Relaxed surfaces of Cu2ZnSiTe2S2 (C2)

Miller indices refer to the conventional cell with roughly a = 12.5 Å, b = 5.6 Å, c = 5.6 Å, beta = 115.7°. A slab's termination, or an adsorbate's site, needn't be the most stable one. Unless it was free, the lattice is the bulk crystal's, which may come from another functional.

A (100) slab (6 Cu, 6 S, 3 Si, 6 Te and 3 Zn atoms), relaxed in r2SCAN:
24
Lattice="5.6018 0 0 0 5.5749 0 0 0 31.0648" pbc="T T F"
Cu 0.126 5.378 8.221
Te 4.193 1.632 8.272
S 1.547 3.881 8.667
Zn 2.704 0.051 9.877
Si 0.18 2.799 9.934
S 1.312 1.471 11.247
Te 4.275 4.156 11.447
Cu 5.572 0.384 12.748
Cu 2.734 2.535 12.71
Te 1.467 4.344 14.045
S 4.123 1.422 14.186
Si 2.989 0.132 15.532
Zn 5.409 2.919 15.532
S 4.123 4.416 16.878
Te 1.467 1.495 17.02
Cu 5.572 5.454 18.317
Cu 2.734 3.303 18.355
Te 4.275 1.682 19.618
S 1.312 4.367 19.818
Si 0.18 3.039 21.131
Zn 2.704 0.212 21.188
S 1.547 1.957 22.398
Cu 0.126 0.461 22.844
Te 4.193 4.207 22.793

A (100) slab (6 Cu, 6 S, 3 Si, 6 Te and 3 Zn atoms), relaxed in r2SCAN with the first 11 atoms held:
24
Lattice="5.6018 0 0 0 5.5749 0 0 0 29.7743" pbc="T T F"
Te 1.495 1.227 11.434
Cu 2.789 3.037 12.735
Cu 5.59 5.193 12.745
Te 4.296 1.428 14.046
S 1.361 4.073 14.206
Zn 2.646 0 15.542
Si 0.214 2.787 15.542
S 1.361 1.502 16.879
Te 4.296 4.147 17.039
Cu 5.59 0.381 18.34
Cu 2.789 2.538 18.35
Te 2.113 3.929 7.983
Cu 0.118 5.24 8.373
S 4.219 1.18 8.665
Cu 1.789 1.588 8.839
Zn 5.424 2.974 9.661
Si 3.085 5.4 9.952
S 4.188 4.128 11.32
Te 1.505 4.353 19.612
S 4.164 1.424 19.778
Si 3.045 0.099 21.167
Zn 5.512 2.889 21.22
S 4.214 4.442 22.388
Te 1.575 1.448 22.685

A (100) slab (6 Cu, 6 S, 3 Si, 6 Te and 3 Zn atoms), relaxed in r2SCAN with the first 11 atoms held:
24
Lattice="5.6018 0 0 0 5.5749 0 0 0 29.7743" pbc="T T F"
Te 1.495 1.227 11.434
Cu 2.789 3.037 12.735
Cu 5.59 5.193 12.745
Te 4.296 1.428 14.046
S 1.361 4.073 14.206
Zn 2.646 0 15.542
Si 0.214 2.787 15.542
S 1.361 1.502 16.879
Te 4.296 4.147 17.039
Cu 5.59 0.381 18.34
Cu 2.789 2.538 18.35
Te 1.867 3.965 7.981
Cu 0.049 5.492 8.158
S 4.091 1.271 8.606
Cu 1.742 1.583 8.74
Zn 5.475 2.776 9.839
Si 3.001 5.409 9.872
S 4.179 4.154 11.236
Te 1.506 4.354 19.612
S 4.168 1.427 19.778
Si 3.049 0.101 21.164
Zn 5.512 2.889 21.22
S 4.214 4.441 22.381
Te 1.578 1.448 22.682

A (101) slab (12 Cu, 12 S, 6 Si, 12 Te and 6 Zn atoms), relaxed in r2SCAN:
48
Lattice="5.6018 0 0 0 15.6261 0 0 0 24.7041" pbc="T T F"
Te 1.509 11.556 6.866
Te 1.575 0.051 7.233
S 1.256 3.869 7.253
S 1.472 7.436 7.346
Cu 0.562 9.414 7.704
Si 0.521 5.678 7.941
Zn 0.292 13.469 7.973
Cu 0.266 2.054 8.097
Cu 2.562 3.603 9.133
Te 4.214 9.904 9.236
Cu 2.472 11.929 9.22
Si 2.942 15.6 9.322
S 4.077 1.841 9.415
Te 4.162 5.639 9.421
Zn 2.631 7.861 9.408
S 4.025 13.702 9.386
Cu 5.527 13.403 11.097
S 1.297 11.554 11.233
S 1.231 7.857 11.331
Si 0.103 9.741 11.276
Zn 5.346 1.866 11.448
Te 1.392 3.95 11.405
Te 1.437 15.46 11.372
Cu 5.489 6.016 11.639
Cu 2.688 7.532 13.065
Te 4.192 9.598 13.299
Zn 2.545 11.682 13.256
Te 4.238 13.714 13.332
Si 2.903 3.808 13.428
S 4.032 5.692 13.373
S 4.098 1.994 13.471
Cu 2.726 0.146 13.607
Zn 5.432 5.687 15.296
Te 1.361 7.909 15.283
S 1.276 11.708 15.29
S 1.224 15.472 15.318
Si 0.141 13.575 15.382
Cu 5.273 1.62 15.484
Te 1.413 3.644 15.468
Cu 5.363 9.945 15.572
Cu 3.067 11.494 16.607
Zn 3.093 0.079 16.731
Si 3.322 7.871 16.763
Cu 3.362 4.134 17
S 4.273 6.112 17.358
S 4.057 9.68 17.451
Te 4.376 13.498 17.471
Te 4.31 1.993 17.838

A (30-1) slab (12 Cu, 12 S, 6 Si, 12 Te and 6 Zn atoms), relaxed in r2SCAN:
48
Lattice="5.6018 0 0 0 15.9976 0 0 0 24.4755" pbc="T T F"
Te 4.418 7.953 6.912
S 4.21 0.105 7.075
Te 4.267 3.971 7.282
S 4.138 12.087 7.483
Cu 5.237 10.178 7.737
Zn 5.084 14.206 7.79
Cu 5.224 1.748 8.109
Si 5.164 6.073 8.331
Cu 3.059 0.156 8.997
Te 1.676 9.854 9.11
S 1.536 5.964 9.194
Cu 3.248 7.613 9.193
Zn 2.642 3.767 9.315
Si 3.034 11.998 9.301
Te 1.571 14.042 9.4
S 1.354 1.851 9.543
Cu 5.555 6.141 10.82
Zn 5.534 10.029 11.107
S 4.217 12.009 11.145
S 4.244 8.007 11.267
Te 4.285 15.964 11.254
Si 0.224 1.955 11.391
Te 4.26 3.976 11.451
Cu 0.06 13.8 11.464
Te 1.459 6.012 13.024
Cu 2.861 12.185 13.012
Si 3.025 8.032 13.085
S 1.443 1.98 13.208
Te 1.484 10.021 13.221
S 1.416 13.976 13.33
Zn 2.733 15.956 13.369
Cu 2.754 3.847 13.656
S 4.155 8.136 14.933
Te 4.372 11.943 15.076
Zn 5.442 6.221 15.16
Si 0.233 13.987 15.175
Cu 0.447 2.374 15.282
S 4.337 4.023 15.282
Te 4.477 0.133 15.366
Cu 0.258 9.832 15.478
Si 2.363 3.914 16.144
Cu 2.423 8.24 16.367
Zn 2.283 11.779 16.686
Cu 2.436 15.807 16.739
S 1.337 13.898 16.992
Te 1.466 6.016 17.194
S 1.41 9.883 17.4
Te 1.617 2.035 17.564

A (001) slab (12 Cu, 12 S, 6 Si, 12 Te and 6 Zn atoms), relaxed in r2SCAN with the first 22 atoms held:
48
Lattice="6.8054 0 0 -2.1944 10.2107 0 0 0 29.3739" pbc="T T F"
Te 0.923 1.016 11.518
Te 3.228 6.122 11.518
Zn 3.392 1.711 12.168
Zn -1.108 6.816 12.168
Te 0.003 4.505 12.818
Te 2.309 9.61 12.818
Cu 0.025 0.001 13.71
Cu 2.331 5.107 13.71
S 3.406 3.115 14.098
S -1.094 8.22 14.098
Si 5.481 3.437 14.687
Si 0.981 8.542 14.687
S -0.194 1.668 15.276
S 2.111 6.773 15.276
Cu 2.011 2.178 15.663
Cu 4.317 7.283 15.663
Te 3.098 0.034 16.556
Te 5.404 5.139 16.556
Zn 5.567 0.729 17.206
Zn 1.068 5.834 17.206
Te 2.179 3.522 17.856
Te 4.484 8.628 17.856
Te 2.217 0.119 7.532
Te 4.518 5.258 7.664
Zn 3.486 7.281 8.666
Cu 4.098 0.836 9.003
S 1.21 4.065 8.97
Cu -0.18 5.81 9.091
S 3.544 9.456 9.067
Si 3.206 4.33 9.643
Si -1.08 9.609 9.565
S 4.437 2.633 10.273
S -0.09 7.739 10.261
Cu -0.126 3.195 10.582
Cu 2.151 8.285 10.589
Cu 4.514 4.137 18.782
Cu 0.026 9.272 18.789
S 5.627 2.118 19.104
S 1.022 7.192 19.13
Si 3.126 7.378 19.725
Si 0.869 2.636 19.828
S 2.162 0.859 20.347
Cu -0.327 5.791 20.307
Cu 4.467 0.694 20.366
S 4.251 5.723 20.381
Zn -1.738 9.656 20.583
Te 0.688 3.997 21.8
Te 3.005 8.92 21.767
